Relaxed structures from a DFT study of an N vacancy in a stack of amorphous HfO2 and amorphous SiO2 between TiN(001) electrodes with 1.7 more O per nm²

They can include metastable forms and reference structures, such as a clean host or a free molecule. Learned potentials proposed many of the starting structures, and made any amorphous part.

A periodic cell (Hf35N64O122Si24Ti65), relaxed in r2SCAN:
310
Lattice="10.79 0 0 0 10.79 0 -0.2897 2.055 31.5144" pbc="T T T"
N 10.556 1.131 0.001
N 5.529 4.413 0.027
N 0.56 7.72 0.018
N 2.235 10.216 0.04
N 6.379 0.286 0.055
N 3.928 1.938 0.056
N 8.051 2.735 0.112
Ti 3.48 4.011 0.15
N 9.695 5.272 0.085
Ti 0.998 5.688 0.146
N 7.182 6.876 0.079
N 4.682 8.546 0.07
N 8.854 9.404 0.055
Ti 4.307 10.624 0.088
Ti 5.954 2.325 0.173
Ti 5.113 6.487 0.154
Ti 2.638 8.136 0.152
N 8.469 0.683 2.109
Ti 10.541 1.087 2.084
N 1.804 1.509 2.085
Ti 3.856 1.902 2.139
N 5.973 2.333 2.134
Ti 8.105 2.739 2.126
N 10.121 3.171 2.095
Ti 1.363 3.534 2.139
N 3.47 3.997 2.124
N 7.625 4.821 2.114
Ti 9.659 5.247 2.13
N 0.97 5.663 2.113
Ti 3.05 6.075 2.134
N 5.138 6.494 2.128
Ti 7.239 6.924 2.131
N 9.277 7.326 2.101
Ti 0.509 7.769 2.148
N 2.628 8.159 2.125
N 6.803 8.982 2.106
Ti 8.868 9.405 2.13
N 0.145 9.82 2.085
Ti 2.198 10.266 2.118
N 4.304 10.641 2.128
Ti 6.409 0.255 2.155
Ti 5.592 4.42 2.169
Ti 4.738 8.585 2.162
N 10.53 1.1 4.245
Ti 5.967 2.325 4.227
N 1.39 3.582 4.234
Ti 3.46 3.999 4.221
N 5.549 4.413 4.244
N 9.694 5.243 4.23
Ti 0.986 5.672 4.217
Ti 5.13 6.493 4.221
N 0.563 7.745 4.239
Ti 2.637 8.155 4.24
N 4.723 8.567 4.247
Ti 4.294 10.645 4.249
Ti 8.463 0.688 4.308
Ti 1.805 1.509 4.291
N 3.877 1.927 4.261
N 8.041 2.752 4.251
Ti 10.107 3.165 4.293
Ti 7.632 4.821 4.281
N 3.056 6.077 4.257
N 7.213 6.902 4.257
Ti 9.28 7.317 4.288
Ti 6.801 8.989 4.262
N 8.873 9.399 4.254
Ti 0.155 9.82 4.279
N 2.221 10.236 4.258
N 6.385 11.05 4.257
N 5.956 2.334 6.345
Ti 1.387 3.595 6.334
N 3.458 4.007 6.325
Ti 5.524 4.417 6.314
Ti 9.704 5.261 6.315
N 5.141 6.493 6.332
Ti 0.562 7.746 6.339
N 2.656 8.159 6.348
Ti 4.757 8.558 6.325
Ti 8.867 9.38 6.329
N 8.453 0.679 6.395
Ti 10.525 1.076 6.386
N 1.799 1.514 6.38
Ti 3.881 1.951 6.41
Ti 8.007 2.754 6.378
N 10.099 3.168 6.391
N 7.619 4.826 6.369
N 0.979 5.672 6.351
Ti 3.072 6.069 6.392
Ti 7.205 6.901 6.407
N 9.286 7.317 6.401
N 6.809 8.981 6.417
N 0.151 9.808 6.394
Ti 2.216 10.23 6.397
N 4.305 10.64 6.369
Ti 6.394 11.04 6.357
Ti 8.411 0.778 8.445
Ti 1.743 1.56 8.438
Ti 5.926 2.333 8.43
Ti 10.12 3.22 8.431
Ti 3.439 4.017 8.383
N 5.516 4.415 8.373
Ti 7.589 4.773 8.444
N 9.712 5.228 8.42
Ti 0.956 5.696 8.438
Ti 5.177 6.489 8.408
Ti 2.681 8.152 8.421
N 4.765 8.581 8.418
Ti 4.335 10.605 8.378
N 3.849 1.928 8.534
N 1.359 3.621 8.457
N 3.078 6.076 8.533
Ti 9.357 7.157 8.486
N 0.559 7.749 8.455
Ti 0.289 9.779 8.464
N 6.377 11.042 8.483
N 10.505 1.074 8.573
N 8.01 2.746 8.603
N 7.25 6.916 8.555
Ti 6.695 9.025 8.555
N 2.264 10.231 8.688
O 5.831 2.475 10.48
O 7.581 4.765 10.508
O 5.201 6.459 10.546
O 9.249 7.097 10.542
O 2.902 8.066 10.454
O 7.208 8.921 10.546
O 0.201 9.873 10.481
O 8.515 11.462 10.473
O 1.666 1.897 10.597
O 3.127 4.014 10.58
O 1.024 5.803 10.579
Hf 3.852 2.089 10.687
O 10.084 3.037 10.69
Hf 3.269 6.105 10.688
Hf 7.191 6.785 10.724
Hf 7.769 2.768 10.931
Hf 10.588 0.991 11.075
Hf 2.15 9.775 11.086
O 3.954 10.829 11.224
Hf 1.026 3.928 11.389
Hf 10.497 7.057 12.04
Hf 7.921 10.143 12.026
O 1.393 8.182 12.418
O 6.82 1.135 12.473
O 1.304 11.091 12.509
O 10.498 5.037 12.631
O 2.651 5.512 12.639
O 9.423 1.075 12.709
O 3.888 2.143 12.743
O 9.38 8.807 12.739
O 7.981 3.471 12.848
O 7.168 6.667 12.841
O 6.12 9.498 12.905
O 5.108 4.471 13.142
Hf 4.932 11.181 13.188
O 1.415 3.136 13.431
Hf 6.855 4.843 13.81
O 4.179 7.725 13.849
Hf 2.335 7.163 13.862
Hf 3.401 3.905 13.954
Hf 8.051 1.751 14.094
O 10.483 6.974 14.19
Hf 6.146 7.92 14.179
Hf 1.831 1.064 14.307
O 3.35 10.381 14.268
O 8.217 10.4 14.405
Hf 10.637 4.748 14.624
Hf 9.818 8.986 14.753
O 5.953 11.639 14.936
O 9.677 2.944 15.048
O 1.787 5.489 15.049
O 0.2 10.733 15.006
O 3.512 2.097 15.094
O 6.773 3.241 15.174
O 6.066 6.17 15.218
O 1.734 8.39 15.392
O 8.553 5.199 15.482
O 8.007 8.121 15.474
O 4.215 4.267 15.807
O 5.53 9.099 15.777
Hf 3.539 9.223 16.093
O 8.193 1.463 16.233
O 1.267 2.027 16.222
Hf 5.111 2.3 16.263
Hf 7.133 10.33 16.27
O 3.483 7.052 16.506
Hf 10.25 1.127 16.561
O 10.322 7.918 16.698
Hf 8.212 3.515 16.765
O -0.063 5.344 16.756
Hf 1.401 6.826 16.819
Hf 5.009 5.741 16.86
Hf 8.636 6.726 16.908
O 9.177 10.118 16.953
O 3.129 10.886 16.956
O 6.226 3.916 17.516
O 6.088 11.613 17.532
O 9.873 2.792 17.73
O 6.726 6.789 17.698
Hf 2.24 1.593 17.983
O 4.094 2.564 18.108
O 0.506 11.078 18.122
O 1.475 8.468 18.196
O 6.984 9.361 18.162
O 8.663 4.98 18.267
Hf 10.309 9.232 18.407
O 4.137 9.001 18.526
Hf 0.062 4.312 18.599
O 1.609 5.793 18.623
O 4.47 6.236 18.757
O 9.138 7.472 18.985
O 1.488 3.121 19.072
Hf 5.74 7.954 19.064
O 7.533 2.139 19.195
Hf 5.814 3.09 19.316
Hf 7.031 11.008 19.344
Hf 2.528 9.19 19.721
O 9.003 10.343 19.926
O 2.725 11.334 19.873
Hf 2.946 5.744 20.108
Hf 8.408 5.942 20.125
O 5.323 12.024 20.147
O 0.454 9.317 20.389
O 10.152 4.793 20.548
O 7.034 4.333 20.562
O 4.576 4.497 20.625
O 6.304 6.689 20.628
O 6.298 9.397 20.618
O 3.072 7.596 20.701
Si 3.916 11.716 20.9
Si 10.013 10.045 21.189
Si 5.878 5.247 21.284
O 1.72 5.139 21.566
O 4.131 10.266 21.637
O 3.733 2.153 21.934
O 10.566 11.341 21.943
Si 0.292 4.547 21.956
O 8.409 6.247 22.045
Si 5.678 9.828 22.046
O 0.382 2.979 22.299
O 9.296 9.079 22.277
O 6.522 11.14 22.517
O 5.745 5.203 22.875
Si 0.44 1.552 23.015
O 5.638 8.746 23.228
O 10.366 5.195 23.254
O 1.972 11.898 23.342
Si 3.361 1.9 23.522
O 6.564 2.803 23.507
Si 8.925 5.899 23.523
O 0.648 8.481 23.614
Si 9.82 8.66 23.769
Si 6.224 12.049 23.851
O 3.192 9.212 24.035
Si 6.407 4.32 24.084
O 4.62 11.863 24.133
O 7.872 4.963 24.34
O 9.128 7.305 24.289
O 10.492 12.218 24.444
O 3.187 3.2 24.458
Si 4.618 8.574 24.476
Si 1.761 8.897 24.721
O 4.337 7.014 24.794
O 9.542 9.822 24.847
O 7.092 11.488 25.05
O 5.406 4.27 25.36
O 1.244 10.224 25.465
Si -0.22 10.93 25.453
Si 3.856 3.926 25.768
O 1.965 7.671 25.764
O 5.145 9.204 25.871
Si 3.299 6.798 26.048
O 2.974 5.244 26.068
Si 7.164 11.587 26.676
O 10.252 11.363 26.941
O 7.875 2.215 26.967
O 3.763 3.13 27.157
O 7.873 10.212 27.154
O 5.63 11.735 27.191
O 4.011 7.379 27.391
Si 4.924 8.733 27.437
O 8.209 4.814 27.598
O 8.673 7.503 27.619
O 1.702 12.45 27.64
O 10.183 3.021 27.832
Si 8.582 3.272 27.986
Si 0.122 12.376 28.03
Si 7.912 8.888 28.119
O 6.322 8.477 28.159
O 4.166 9.9 28.289
Si 2.831 2.559 28.373
Si 8.533 6.128 28.535
Si 5.001 11.284 28.615
O 3.93 12.4 29.209
O 2.092 3.526 29.407
O 9.797 5.645 29.448
O 8.091 2.912 29.478
O 8.671 9.295 29.48
O -0.091 11.805 29.501
O 7.337 6.504 29.565
O 6.237 11.062 29.587
Ti 8.144 2.767 31.3
Ti 1.608 3.578 31.283
Ti 9.887 5.267 31.273
Ti 8.95 9.352 31.294
Ti -0.134 11.845 31.345
Ti 7.285 6.844 31.376
Ti 6.499 11.062 31.445
N 1.129 5.641 31.508
N 2.762 8.131 31.497
